Relaxed structures from a DFT study of a Si vacancy near the interface of HfO2 on Si(001)

They can include metastable forms and reference structures, such as a clean host or a free molecule. Learned potentials proposed many of the starting structures, and made any amorphous part.

A periodic cell (H4Hf39O90Si103, charge +1, net moment 1 μB), relaxed in r2SCAN:
236
Lattice="10.8885 0 0 0 10.8885 0 -0.3885 -0.5417 31.6355" pbc="T T T"
O 1.329 9.296 0.177
O 1.194 4.105 0.287
Si 7.641 8.35 0.381
Si 0.169 10.436 0.408
Si 5.372 10.688 0.434
Si 2.415 3.036 0.537
Si 5.838 4.927 0.726
Si 10.873 5.147 0.658
Si 2.399 8.172 0.701
Si 7.453 3.126 0.758
Si 1.248 1.271 1.682
Si 9.331 9.432 1.703
Si 6.544 1.287 1.877
Si 9.312 3.981 1.938
Si 3.982 4.059 1.936
Si 6.703 6.752 1.896
Si 3.94 9.461 1.883
Si 1.148 6.697 1.987
Si 8.021 10.805 3.143
Si 2.558 -0.03 3.183
Si 10.737 2.553 3.157
Si 5.288 8.074 3.235
Si 10.629 8.103 3.214
Si 5.217 2.612 3.302
Si 2.591 5.387 3.293
Si 8.054 5.426 3.304
Si 1.163 9.475 4.529
Si 3.877 1.263 4.647
Si 9.367 1.253 4.559
Si 1.198 3.957 4.559
Si 6.634 4.014 4.588
Si 3.924 6.753 4.639
Si 6.673 9.438 4.563
Si 9.387 6.75 4.672
Si 5.3 -0.096 5.934
Si 10.708 -0.092 5.946
Si 8.01 2.637 5.923
Si 2.523 8.12 5.929
Si 2.529 2.634 5.99
Si 10.755 5.343 5.951
Si 5.275 5.356 5.977
Si 7.987 8.075 5.999
Si 1.165 1.269 7.332
Si 6.649 1.276 7.306
Si 3.916 3.996 7.346
Si 9.364 3.993 7.3
Si 1.209 6.722 7.313
Si 3.919 9.448 7.284
Si 9.352 9.448 7.332
Si 6.644 6.674 7.368
Si 2.57 -0.087 8.656
Si 7.996 -0.073 8.698
Si 5.292 2.62 8.699
Si 10.699 2.652 8.681
Si 8.007 5.274 8.742
Si 2.561 5.371 8.697
Si 5.257 8.077 8.652
Si 10.708 8.067 8.671
Si 1.174 4.007 10.042
Si 3.947 6.723 10.043
Si 9.351 6.705 10.046
Si 1.218 9.431 9.993
Si 6.603 9.441 10.026
Si 3.919 1.27 10.054
Si 9.362 1.29 10.063
Si 6.672 3.855 10.171
Si -0.103 -0.055 11.338
Si 5.226 -0.134 11.409
Si 2.536 2.639 11.393
Si 5.336 5.367 11.391
Si 10.703 5.354 11.421
Si 2.554 8.085 11.375
Si 7.957 8.072 11.371
Si 8.016 2.434 11.662
Si 9.289 9.564 12.587
Si 3.92 4.034 12.678
Si 1.191 6.753 12.726
Si 1.178 1.319 12.798
Si 9.356 4.011 12.831
Si 6.622 6.736 12.812
Si 3.851 9.454 12.783
Si 7.836 0.423 13.455
Si 10.645 8.195 13.973
Si 2.655 5.424 14.14
Si 5.237 8.136 14.131
Si 2.529 -0.024 14.175
Si -0.108 2.741 14.2
Si 8.001 5.391 14.198
Si 5.148 2.846 14.255
Si 6.666 9.819 14.953
Si 9.154 1.365 15.198
Si 9.413 6.826 15.422
Si 1.09 9.468 15.425
Si 3.922 1.346 15.54
Si 1.28 4.141 15.538
Si 6.591 4.084 15.607
Si 3.921 6.802 15.627
Si 8.048 8.495 16.318
Si 10.268 -0.215 16.499
Si 5.533 0.05 16.713
Si 0.302 5.933 16.733
Si 1.966 7.677 16.658
Si 7.674 2.334 16.77
Si 2.896 3.053 16.912
Si 5.128 5.292 17.101
O 9.124 9.566 17.137
O 6.835 7.898 17.171
O 6.617 1.161 17.299
O 4.015 4.115 17.559
H 8.397 2.87 17.948
O 4.964 9.962 17.903
O 10.552 0.499 17.954
H 2.169 8.091 18.063
O -0.009 5.465 18.24
O 2.384 2.363 18.292
O 5.781 5.849 18.487
Hf 5.973 8.06 19.018
Hf 9.228 10.265 19.274
Hf 0.986 1.434 19.446
O 7.739 8.988 19.361
O 3.909 7.925 19.549
O 1.657 10.332 19.492
Hf 3.662 10.038 19.674
O 10.562 2.873 19.754
O 8.568 6.171 19.817
O 8.075 0.917 19.855
O 4.326 1.092 19.919
O 5.974 3.051 20.002
Hf 10.107 4.888 19.98
Hf 3.939 3.195 20.212
O 10.118 8.778 20.27
Hf 6.833 4.989 20.444
O 2.476 4.582 20.475
O 5.5 9.752 20.559
O 10.481 0.409 20.746
O 8.502 3.803 20.664
O 6.52 7.169 20.727
Hf 6.239 0.919 20.755
O 4.813 5.092 21.025
O 2.074 1.992 21.051
Hf 3.333 6.646 21.123
Hf 8.389 7.882 21.156
Hf 9.203 2.029 21.373
O 0.352 5.302 21.543
Hf 0.85 9.602 21.454
O 1.518 7.672 21.559
O 2.941 10.093 21.594
O 7.63 9.906 21.857
O 7.302 1.955 22.168
O 4.044 2.901 22.231
Hf 1.663 3.834 22.282
O 4.416 7.704 22.306
O 9.14 6.373 22.391
O -0.226 2.845 22.541
O 6.897 4.971 22.483
O 5.236 0.472 22.616
Hf 3.189 0.876 22.735
Hf 5.708 9.131 22.736
O 10.185 8.762 22.824
O 3.04 5.465 22.921
Hf 0.163 6.791 22.993
O 1.079 -0.216 23.232
Hf 5.017 4.554 23.218
O 7.425 7.986 23.236
O 9.223 0.79 23.376
O 2.039 2.278 23.669
Hf 8.623 9.777 23.709
Hf 7.844 6.032 24.01
Hf 0.208 1.5 24.078
Hf 6.788 1.51 24.089
O 0.868 5.061 24.052
O 1.637 7.751 24.334
O 5.984 3.267 24.387
O 6.681 10.376 24.406
O 3.304 -0.24 24.478
O 5.735 6.014 24.504
O 4.981 8.608 24.739
O 9.935 6.675 24.825
Hf 2.621 6.013 24.946
O 3.669 4.261 25.081
O 8.549 4.437 25.206
Hf 1.662 9.592 25.265
O 0.256 2.877 25.534
O 5.133 1.351 25.583
O 8.87 9.631 25.695
O 0.725 0.414 25.779
O 7.999 1.53 25.754
Hf 10.52 4.818 25.762
O 7.658 7.06 25.834
Hf 4.791 10.288 25.885
Hf 5.682 7.273 26.094
Hf 4.386 3.01 26.4
O 1.416 5.676 26.542
O 3.667 6.848 26.486
Hf 9.416 7.784 26.568
O 0.356 8.723 26.728
Hf 7.806 3.301 26.847
O 3.062 9.503 26.776
O 5.945 4.197 26.893
O 6.235 9.211 27.04
Hf 8.019 -0.124 27.31
O 2.515 2.706 27.337
Hf 0.487 1.837 27.356
O 9.785 3.395 27.353
O 9.899 6.003 27.506
O 4.505 0.329 27.939
O 9.83 0.505 27.865
O 7.107 1.708 28.015
Hf 2.342 6.672 28.12
O 6.125 6.739 28.108
O 8.902 8.908 28.211
O 1.444 0.227 28.544
O 7.834 4.331 28.741
O 3.686 5.295 28.684
Hf -0.059 9.728 28.688
O 4.74 2.955 28.758
Hf 3.135 9.936 28.801
Hf 5.864 4.894 28.882
Hf 10.099 4.632 29.02
O 1.655 8.469 28.997
O 0.54 2.98 29.09
O 6.947 -0.44 29.187
Hf 2.517 3.621 29.157
O 1.208 5.371 29.182
O 4.397 8.456 29.244
Hf 6.38 8.481 29.177
Hf 5.646 1.17 29.277
O 7.489 7.335 30.487
O 10.229 10.212 30.527
O 4.455 -0.029 30.665
O 2.786 2.416 30.737
O 5.375 4.821 30.805
H 7.275 2.232 30.916
O 9.782 5.089 30.927
H 2.659 6.95 31.18
O 6.102 8.998 31.586

A periodic cell (H4Hf39O90Si103, charge +2), relaxed in r2SCAN:
236
Lattice="10.8885 0 0 0 10.8885 0 -0.3885 -0.5417 31.6355" pbc="T T T"
O 6.588 9.609 0.031
O 1.394 9.329 0.176
O 1.229 4.126 0.313
Si 7.692 8.379 0.4
Si 0.209 10.441 0.407
Si 2.439 3.042 0.549
Si 5.492 10.763 0.52
Si 5.888 4.927 0.732
Si 0.014 5.167 0.663
Si 2.466 8.205 0.696
Si 7.517 3.139 0.791
Si 1.277 1.282 1.694
Si 9.393 9.439 1.731
Si 4.029 4.061 1.941
Si 6.743 6.767 1.897
Si 4.003 9.498 1.887
Si 6.642 1.327 1.98
Si 9.357 4.004 1.971
Si 1.203 6.724 1.98
Si 2.601 -0.017 3.187
Si 10.782 2.568 3.174
Si 5.33 8.092 3.237
Si 10.688 8.113 3.229
Si 8.103 10.812 3.192
Si 5.257 2.642 3.342
Si 2.635 5.401 3.287
Si 8.091 5.452 3.317
Si 1.215 9.493 4.543
Si 9.433 1.272 4.596
Si 1.242 3.975 4.564
Si 6.677 4.049 4.614
Si 3.967 6.771 4.64
Si 6.719 9.447 4.574
Si 3.912 1.278 4.659
Si 9.43 6.768 4.684
Si 5.34 -0.084 5.933
Si 8.049 2.652 5.931
Si 2.563 8.127 5.937
Si 10.769 -0.085 5.974
Si 2.567 2.649 5.999
Si 5.306 5.387 5.994
Si 10.792 5.352 5.956
Si 8.028 8.088 6.009
Si 6.682 1.289 7.303
Si 3.948 4.014 7.348
Si 9.399 4.005 7.303
Si 1.242 6.734 7.317
Si 3.965 9.462 7.286
Si 9.392 9.46 7.338
Si 1.215 1.29 7.356
Si 6.688 6.695 7.384
Si 2.613 -0.095 8.668
Si 8.032 -0.056 8.689
Si 5.328 2.638 8.688
Si 10.726 2.663 8.688
Si 8.04 5.281 8.744
Si 2.583 5.377 8.701
Si 5.276 8.084 8.661
Si 10.736 8.071 8.676
Si 1.192 4.018 10.048
Si 3.97 6.726 10.049
Si 9.377 6.709 10.05
Si 1.243 9.438 9.998
Si 6.66 9.449 10.026
Si 3.949 1.317 10.059
Si 9.389 1.294 10.063
Si 6.696 3.867 10.167
Si 5.183 -0.194 11.342
Si -0.086 -0.056 11.338
Si 2.542 2.647 11.406
Si 5.352 5.366 11.394
Si 10.713 5.352 11.427
Si 2.564 8.076 11.371
Si 7.979 8.062 11.381
Si 8.028 2.435 11.638
Si 9.308 9.56 12.587
Si 3.926 4.046 12.681
Si 1.198 6.753 12.734
Si 1.182 1.318 12.799
Si 9.351 4.005 12.832
Si 6.63 6.734 12.816
Si 3.854 9.451 12.804
Si 7.846 0.396 13.449
Si 10.65 8.191 13.979
Si 2.654 5.422 14.146
Si 5.243 8.126 14.137
Si 2.526 -0.021 14.182
Si -0.116 2.733 14.196
Si 7.999 5.383 14.202
Si 5.13 2.856 14.268
Si 6.662 9.811 14.96
Si 9.141 1.359 15.197
Si 9.411 6.822 15.422
Si 1.089 9.466 15.431
Si 3.917 1.347 15.543
Si 1.268 4.139 15.533
Si 6.585 4.083 15.612
Si 3.914 6.801 15.63
Si 8.04 8.483 16.324
Si 10.258 -0.224 16.497
Si 5.523 0.048 16.715
Si 0.295 5.929 16.734
Si 1.96 7.673 16.664
Si 7.664 2.33 16.773
Si 2.877 3.052 16.912
Si 5.113 5.29 17.102
O 9.12 9.552 17.13
O 6.815 7.892 17.161
O 6.608 1.157 17.298
O 3.995 4.118 17.544
O 10.531 0.501 17.943
H 8.401 2.863 17.942
O 4.943 9.957 17.89
H 2.16 8.085 18.068
O -0.02 5.457 18.234
O 2.364 2.354 18.281
O 5.766 5.845 18.484
Hf 5.953 8.055 19.022
O 7.721 8.984 19.35
Hf 9.212 10.259 19.269
Hf 0.968 1.428 19.445
O 3.887 7.914 19.54
O 1.631 10.322 19.477
O 10.542 2.866 19.745
Hf 3.635 10.028 19.668
O 8.056 0.909 19.844
O 8.545 6.166 19.804
O 4.308 1.079 19.91
O 5.955 3.046 19.985
Hf 10.082 4.88 19.973
Hf 3.926 3.185 20.217
O 10.099 8.767 20.258
Hf 6.812 4.98 20.44
O 2.455 4.567 20.468
O 5.477 9.736 20.544
O 10.462 0.401 20.739
Hf 6.22 0.899 20.745
O 8.481 3.796 20.657
O 6.501 7.166 20.727
O 2.057 1.982 21.045
O 4.791 5.082 21.019
Hf 3.305 6.63 21.113
Hf 8.374 7.875 21.151
Hf 9.179 2.021 21.364
Hf 0.825 9.586 21.444
O 0.328 5.292 21.532
O 1.491 7.66 21.551
O 2.913 10.087 21.584
O 7.6 9.9 21.85
O 7.277 1.948 22.151
O 4.035 2.883 22.23
Hf 1.635 3.823 22.275
O 4.385 7.693 22.293
O 9.11 6.36 22.38
O -0.25 2.833 22.532
O 6.873 4.966 22.475
O 5.217 0.454 22.603
Hf 3.173 0.868 22.726
Hf 5.682 9.112 22.726
O 10.149 8.748 22.807
O 3.017 5.447 22.913
Hf 0.132 6.776 22.985
O 1.045 -0.248 23.237
Hf 4.999 4.541 23.218
O 7.402 7.982 23.236
O 9.193 0.782 23.365
O 2.012 2.261 23.657
Hf 8.595 9.767 23.701
O 0.837 5.045 24.038
Hf 7.81 6.026 24.004
Hf 0.182 1.486 24.069
Hf 6.769 1.509 24.073
O 1.608 7.728 24.322
O 5.997 3.273 24.38
O 6.644 10.372 24.413
O 3.281 -0.253 24.462
O 5.699 6.009 24.496
O 4.957 8.589 24.725
O 9.9 6.664 24.813
Hf 2.595 5.987 24.931
O 3.645 4.235 25.074
O 8.518 4.428 25.186
Hf 1.628 9.58 25.224
O 0.219 2.86 25.523
O 5.102 1.359 25.559
O 7.977 1.526 25.74
Hf 10.48 4.799 25.746
O 8.841 9.618 25.684
O 0.703 0.402 25.772
O 7.619 7.035 25.846
Hf 4.794 10.285 25.847
Hf 5.642 7.261 26.098
Hf 4.344 2.993 26.414
O 1.379 5.63 26.518
O 3.626 6.816 26.488
Hf 9.384 7.771 26.556
O 0.326 8.712 26.708
O 3.054 9.457 26.726
Hf 7.759 3.307 26.827
O 5.898 4.209 26.884
O 6.203 9.206 27.029
Hf 7.991 -0.109 27.287
Hf 0.45 1.827 27.346
O 2.468 2.695 27.337
O 9.742 3.381 27.34
O 9.876 5.99 27.496
O 4.466 0.335 27.921
O 9.804 0.485 27.861
O 7.088 1.726 27.996
Hf 2.257 6.617 28.092
O 6.048 6.761 28.133
O 8.871 8.89 28.204
O 1.412 0.205 28.53
O 4.697 2.959 28.741
O 7.796 4.349 28.723
O 3.628 5.292 28.711
Hf -0.098 9.709 28.675
Hf 3.084 9.897 28.685
Hf 5.814 4.897 28.873
Hf 10.036 4.609 29.013
O 1.634 8.426 28.955
O 0.489 2.954 29.092
O 6.948 -0.419 29.15
Hf 2.467 3.601 29.161
O 1.148 5.338 29.18
Hf 6.401 8.507 29.177
Hf 5.615 1.171 29.262
O 4.444 8.617 29.371
O 7.51 7.37 30.503
O 10.233 10.186 30.532
O 2.771 2.405 30.737
O 4.649 0.166 30.82
O 5.396 4.8 30.811
O 9.775 5.065 30.938
H 7.35 2.209 30.967
H 2.718 6.976 31.176

A periodic cell (H4Hf39O90Si103, charge +2), relaxed in r2SCAN:
236
Lattice="10.8885 0 0 0 10.8885 0 -0.3885 -0.5417 31.6355" pbc="T T T"
O 1.281 9.299 0.182
O 1.154 4.11 0.299
Si 7.609 8.36 0.391
Si 0.133 10.45 0.414
Si 5.336 10.691 0.433
Si 2.382 3.051 0.545
Si 5.801 4.945 0.725
Si 10.84 5.162 0.662
Si 2.356 8.18 0.702
Si 7.406 3.14 0.761
Si 1.21 1.285 1.683
Si 9.293 9.447 1.709
Si 6.494 1.304 1.881
Si 9.266 3.995 1.932
Si 3.941 4.084 1.94
Si 6.66 6.767 1.899
Si 3.895 9.474 1.878
Si 1.107 6.711 1.996
Si 10.69 2.565 3.146
Si 7.975 10.822 3.135
Si 2.514 -0.019 3.179
Si 5.24 8.089 3.228
Si 10.586 8.115 3.218
Si 5.161 2.631 3.307
Si 2.544 5.4 3.296
Si 8.008 5.438 3.3
Si 1.139 3.97 4.549
Si 1.122 9.489 4.528
Si 6.616 9.466 4.548
Si 3.814 1.282 4.648
Si 9.323 1.266 4.551
Si 6.585 4.035 4.587
Si 3.874 6.774 4.631
Si 9.336 6.761 4.67
Si 5.237 -0.08 5.924
Si 10.667 -0.081 5.94
Si 7.955 2.641 5.905
Si 10.699 5.347 5.947
Si 2.471 8.127 5.927
Si 2.452 2.647 5.988
Si 5.217 5.386 5.967
Si 7.936 8.111 5.97
Si 6.588 1.289 7.287
Si 3.844 4.02 7.313
Si 9.306 3.984 7.284
Si 1.15 6.733 7.307
Si 6.592 6.734 7.332
Si 3.86 9.466 7.283
Si 9.307 9.462 7.316
Si 1.093 1.283 7.351
Si 5.22 2.651 8.643
Si 2.493 -0.099 8.662
Si 7.947 -0.06 8.669
Si 10.593 2.633 8.711
Si 7.954 5.325 8.654
Si 2.491 5.376 8.685
Si 5.201 8.111 8.652
Si 10.648 8.074 8.662
Si 3.859 1.301 10.013
Si 1.103 3.993 10.021
Si 6.584 3.971 10.043
Si 9.297 6.683 10.011
Si 3.875 6.756 10.017
Si 1.109 9.455 10.02
Si 6.601 9.464 10.034
Si 9.206 1.288 10.127
Si 5.205 -0.064 11.346
Si 5.233 5.371 11.347
Si 2.502 8.106 11.348
Si 10.64 -0.072 11.402
Si 2.454 2.612 11.366
Si 10.64 5.332 11.393
Si 7.898 8.011 11.352
Si 7.769 2.584 11.537
Si 3.913 3.933 12.633
Si 9.346 9.298 12.633
Si 1.242 6.636 12.682
Si 3.836 9.51 12.736
Si 1.117 1.273 12.791
Si 9.254 3.977 12.786
Si 6.573 6.672 12.785
Si 5.321 2.657 13.973
Si -0.122 8.01 13.968
Si 5.057 7.985 14.025
Si 2.576 5.228 14.055
Si 2.518 -0.032 14.167
Si 10.646 2.644 14.153
Si 7.961 5.349 14.197
Si 8.166 10.225 14.397
Si 9.152 1.252 15.336
Si 9.489 6.664 15.426
Si 1.13 9.417 15.416
Si 6.219 9.42 15.375
Si 3.916 1.411 15.453
Si 1.204 4.016 15.518
Si 6.546 3.979 15.515
Si 3.774 6.656 15.478
Si 8.513 8.597 16.178
Si 10.446 -0.176 16.603
Si 1.957 7.594 16.642
Si 0.338 5.823 16.747
O 6.918 8.472 16.683
Si 5.332 0.109 16.777
Si 7.597 2.281 16.781
Si 2.895 3.043 16.889
Si 5.085 5.292 16.912
O 6.537 1.109 17.311
O 9.405 9.505 17.268
O 3.999 4.148 17.506
H 8.295 2.851 17.959
H 2.283 7.953 18.039
O 4.86 9.962 17.963
O 10.659 0.5 18.078
O 5.808 6.081 18.147
O 2.428 2.337 18.283
O 0.039 5.391 18.264
Hf 5.969 8.076 18.958
O 7.779 8.907 19.231
Hf 9.277 10.238 19.344
Hf 1.056 1.432 19.5
O 3.949 7.926 19.581
O 1.69 10.306 19.573
O 8.117 0.909 19.846
O 10.618 2.851 19.806
O 8.589 6.111 19.811
Hf 3.682 10.022 19.767
O 4.361 1.083 19.953
O 6.023 3.044 19.98
Hf 10.154 4.857 20.014
Hf 3.982 3.19 20.245
O 10.124 8.739 20.352
O 2.509 4.563 20.504
Hf 6.894 4.943 20.479
O 6.512 7.13 20.605
O 5.573 9.738 20.564
O 8.556 3.774 20.716
O 10.527 0.388 20.802
Hf 6.285 0.914 20.752
O 4.858 5.081 20.971
O 2.138 1.986 21.106
Hf 3.38 6.632 21.145
Hf 8.371 7.843 21.13
Hf 9.256 1.997 21.413
Hf 0.894 9.597 21.52
O 0.391 5.302 21.571
O 1.573 7.665 21.582
O 3.004 10.069 21.684
O 7.747 9.875 21.793
O 7.341 1.933 22.172
O 4.119 2.902 22.256
Hf 1.7 3.84 22.318
O 4.496 7.674 22.314
O 9.18 6.404 22.389
O 6.936 4.993 22.48
O 5.281 0.464 22.622
O -0.185 2.845 22.572
Hf 3.236 0.89 22.782
Hf 5.732 9.144 22.756
O 3.097 5.456 22.939
O 10.295 8.782 22.925
Hf 0.209 6.798 23.015
O 7.436 7.981 23.191
O 1.138 -0.182 23.261
Hf 5.066 4.55 23.252
O 9.264 0.792 23.396
O 2.088 2.3 23.711
Hf 8.674 9.771 23.703
Hf 7.895 6.047 24.028
Hf 0.253 1.512 24.113
Hf 6.837 1.503 24.102
O 0.913 5.066 24.074
O 6.068 3.277 24.383
O 1.695 7.748 24.356
O 6.745 10.363 24.375
O 3.331 -0.218 24.52
O 5.787 6.018 24.52
O 5.007 8.632 24.747
O 9.967 6.673 24.832
Hf 2.662 6.009 24.972
O 3.731 4.259 25.105
O 8.582 4.449 25.22
Hf 1.685 9.594 25.289
O 5.178 1.359 25.589
O 0.294 2.889 25.563
O 8.912 9.644 25.697
O 0.753 0.42 25.809
O 8.038 1.528 25.769
Hf 10.554 4.827 25.785
O 7.694 7.103 25.815
Hf 4.8 10.301 25.918
Hf 5.714 7.29 26.097
Hf 4.404 2.997 26.443
O 3.705 6.863 26.497
O 1.452 5.687 26.563
Hf 9.452 7.802 26.577
O 0.39 8.726 26.746
O 3.08 9.514 26.801
Hf 7.829 3.306 26.854
O 5.965 4.191 26.909
O 6.263 9.227 27.044
Hf 8.049 -0.12 27.317
Hf 0.507 1.846 27.385
O 2.536 2.714 27.363
O 9.805 3.405 27.369
O 9.922 6.014 27.512
O 4.52 0.349 27.947
O 9.851 0.514 27.884
O 7.124 1.71 28.02
Hf 2.381 6.699 28.139
O 6.164 6.747 28.099
O 8.927 8.916 28.216
O 1.46 0.242 28.574
O 7.853 4.338 28.748
O 3.712 5.308 28.685
Hf -0.04 9.739 28.714
O 4.762 2.963 28.779
Hf 3.151 9.958 28.835
Hf 5.89 4.906 28.889
Hf 10.121 4.651 29.03
O 1.671 8.491 29.027
O 0.559 3.004 29.107
O 6.959 -0.438 29.2
Hf 2.535 3.646 29.175
O 1.233 5.397 29.197
O 4.398 8.44 29.224
Hf 6.382 8.487 29.178
Hf 5.675 1.179 29.289
O 7.469 7.341 30.5
O 10.205 10.236 30.533
O 4.429 -0.039 30.65
O 2.778 2.441 30.759
O 5.363 4.842 30.806
H 7.227 2.239 30.919
O 9.768 5.116 30.927
H 2.622 6.955 31.186
O 6.073 9.009 31.594

A periodic cell (H4Hf39O90Si103, charge +2), relaxed in HSE06:
236
Lattice="10.8885 0 0 0 10.8885 0 -0.3885 -0.5417 31.6355" pbc="T T T"
O 6.594 9.619 0.077
O 1.402 9.338 0.202
O 1.234 4.125 0.345
Si 7.693 8.391 0.425
Si 0.217 10.448 0.422
Si 2.441 3.043 0.575
Si 5.514 10.783 0.556
Si 0.021 5.17 0.678
Si 2.471 8.22 0.73
Si 7.524 3.147 0.835
Si 5.896 4.927 0.755
Si 1.276 1.287 1.712
Si 9.4 9.445 1.744
Si 6.743 6.774 1.912
Si 4.009 9.517 1.907
Si 6.654 1.337 2.02
Si 9.366 4.019 1.994
Si 4.034 4.062 1.956
Si 1.205 6.729 1.995
Si 2.601 -0.007 3.204
Si 10.784 2.575 3.19
Si 5.331 8.1 3.25
Si 10.688 8.117 3.243
Si 8.115 10.814 3.213
Si 2.64 5.404 3.298
Si 8.091 5.462 3.332
Si 5.26 2.65 3.362
Si 1.215 9.497 4.55
Si 9.438 1.278 4.612
Si 1.246 3.979 4.573
Si 6.678 4.058 4.624
Si 3.967 6.777 4.647
Si 6.725 9.448 4.584
Si 3.911 1.285 4.672
Si 9.43 6.774 4.696
Si 5.342 -0.081 5.934
Si 8.05 2.66 5.936
Si 2.561 8.13 5.938
Si 10.772 -0.081 5.981
Si 2.567 2.654 6.008
Si 5.307 5.393 5.999
Si 10.794 5.356 5.96
Si 8.028 8.091 6.021
Si 6.681 1.294 7.299
Si 3.947 4.023 7.35
Si 9.401 4.01 7.308
Si 1.24 6.738 7.319
Si 3.965 9.463 7.28
Si 9.393 9.463 7.342
Si 1.212 1.295 7.36
Si 6.69 6.692 7.391
Si 2.607 -0.103 8.657
Si 8.035 -0.045 8.681
Si 5.332 2.646 8.679
Si 10.723 2.665 8.69
Si 2.581 5.38 8.699
Si 5.268 8.081 8.653
Si 10.733 8.07 8.674
Si 8.041 5.277 8.751
Si 3.928 1.339 10.033
Si 1.188 4.024 10.043
Si 3.967 6.724 10.044
Si 9.376 6.71 10.05
Si 1.24 9.434 9.993
Si 6.674 9.441 10.005
Si 9.387 1.297 10.064
Si 6.696 3.86 10.171
Si 5.085 10.615 11.234
Si -0.086 -0.057 11.324
Si 2.528 2.65 11.399
Si 10.705 5.348 11.422
Si 5.356 5.371 11.381
Si 2.553 8.065 11.36
Si 7.979 8.064 11.378
Si 8.021 2.417 11.645
Si 9.31 9.566 12.576
Si 3.917 4.056 12.654
Si 1.19 6.747 12.731
Si 1.169 1.321 12.787
Si 9.344 4.002 12.825
Si 6.627 6.739 12.805
Si 3.829 9.437 12.805
Si 7.878 0.409 13.445
Si 10.647 8.193 13.964
Si 2.656 5.426 14.131
Si 5.246 8.133 14.123
Si 2.513 -0.014 14.165
Si -0.114 2.742 14.184
Si 7.999 5.393 14.184
Si 5.092 2.901 14.278
Si 6.658 9.829 14.938
Si 9.154 1.368 15.193
Si 9.404 6.833 15.408
Si 1.083 9.465 15.414
Si 3.909 1.349 15.519
Si 1.266 4.149 15.514
Si 6.587 4.101 15.596
Si 3.913 6.806 15.607
Si 8.034 8.499 16.304
Si 10.258 -0.226 16.489
Si 1.956 7.668 16.635
Si 5.515 0.06 16.693
Si 7.657 2.336 16.743
Si 0.287 5.932 16.713
Si 2.869 3.062 16.888
Si 5.104 5.3 17.081
O 6.806 7.928 17.144
O 9.116 9.558 17.113
O 6.598 1.173 17.259
O 3.986 4.128 17.503
O 10.538 0.485 17.936
H 8.384 2.869 17.916
O 4.928 9.985 17.87
H 2.178 8.077 18.036
O 2.357 2.343 18.24
O -0.036 5.455 18.206
O 5.759 5.853 18.457
Hf 5.961 8.055 19.018
O 7.738 8.967 19.349
Hf 9.22 10.252 19.265
Hf 0.981 1.426 19.434
O 3.894 7.923 19.533
O 1.644 10.326 19.471
O 10.55 2.859 19.736
Hf 3.648 10.034 19.668
O 8.064 0.895 19.847
O 8.558 6.153 19.816
O 4.318 1.085 19.925
O 5.963 3.043 20.005
Hf 10.093 4.871 19.96
Hf 3.94 3.188 20.244
O 10.103 8.769 20.264
O 2.471 4.574 20.477
Hf 6.825 4.974 20.457
O 5.493 9.737 20.526
O 10.475 0.399 20.724
O 8.496 3.789 20.651
O 6.511 7.151 20.709
Hf 6.229 0.894 20.753
O 2.072 1.996 21.03
O 4.803 5.079 21.029
Hf 3.317 6.632 21.117
Hf 8.377 7.868 21.15
Hf 9.191 2.014 21.358
Hf 0.831 9.583 21.44
O 0.329 5.288 21.526
O 1.498 7.657 21.551
O 2.915 10.09 21.576
O 7.6 9.887 21.856
O 7.295 1.929 22.16
O 4.038 2.884 22.244
Hf 1.637 3.825 22.276
O 4.397 7.698 22.286
O 9.118 6.366 22.39
O -0.241 2.824 22.525
O 6.883 4.962 22.483
O 5.221 0.447 22.602
Hf 3.174 0.862 22.725
Hf 5.69 9.111 22.737
O 10.162 8.748 22.81
O 3.028 5.453 22.915
Hf 0.138 6.774 22.986
O 1.063 -0.246 23.23
Hf 5.006 4.544 23.229
O 7.409 7.977 23.234
O 9.216 0.767 23.364
O 2.014 2.259 23.645
Hf 8.6 9.761 23.701
O 0.846 5.045 24.037
Hf 7.822 6.023 24.015
Hf 0.191 1.483 24.066
Hf 6.766 1.506 24.081
O 1.611 7.722 24.324
O 5.992 3.265 24.382
O 6.65 10.369 24.408
O 3.294 -0.259 24.458
O 5.718 6.005 24.504
O 4.973 8.582 24.729
O 9.906 6.652 24.817
Hf 2.598 5.984 24.933
O 3.658 4.24 25.076
O 8.527 4.423 25.2
Hf 1.634 9.578 25.219
O 0.225 2.853 25.523
O 5.108 1.352 25.571
O 7.974 1.518 25.743
O 8.84 9.606 25.683
O 0.717 0.402 25.763
Hf 10.487 4.791 25.753
Hf 4.802 10.277 25.848
O 7.63 7.033 25.851
Hf 5.655 7.254 26.109
Hf 4.352 2.993 26.417
O 1.389 5.624 26.518
O 3.633 6.809 26.489
Hf 9.4 7.765 26.556
O 0.329 8.721 26.699
O 3.063 9.454 26.713
Hf 7.773 3.296 26.844
O 5.911 4.187 26.9
O 6.2 9.187 27.032
Hf 8.01 -0.12 27.294
Hf 0.465 1.82 27.344
O 2.482 2.687 27.343
O 9.76 3.38 27.343
O 9.892 5.983 27.5
O 4.48 0.313 27.932
O 9.822 0.476 27.861
O 7.115 1.71 28.011
Hf 2.271 6.593 28.095
O 6.049 6.746 28.146
O 8.894 8.888 28.201
O 1.424 0.191 28.526
O 4.71 2.938 28.749
O 7.808 4.338 28.726
O 3.641 5.267 28.714
Hf -0.089 9.704 28.684
Hf 3.087 9.882 28.667
Hf 5.821 4.876 28.889
O 1.643 8.407 28.936
Hf 10.053 4.601 29.02
O 6.96 -0.439 29.142
O 0.502 2.943 29.087
Hf 2.477 3.582 29.175
O 1.166 5.317 29.181
Hf 6.394 8.496 29.185
Hf 5.634 1.151 29.268
O 4.445 8.623 29.387
O 7.498 7.387 30.527
O 10.257 10.184 30.542
O 2.762 2.402 30.759
O 5.415 4.773 30.826
O 4.703 0.191 30.854
O 9.799 5.055 30.943
H 7.366 2.216 31.017
H 2.723 6.99 31.213
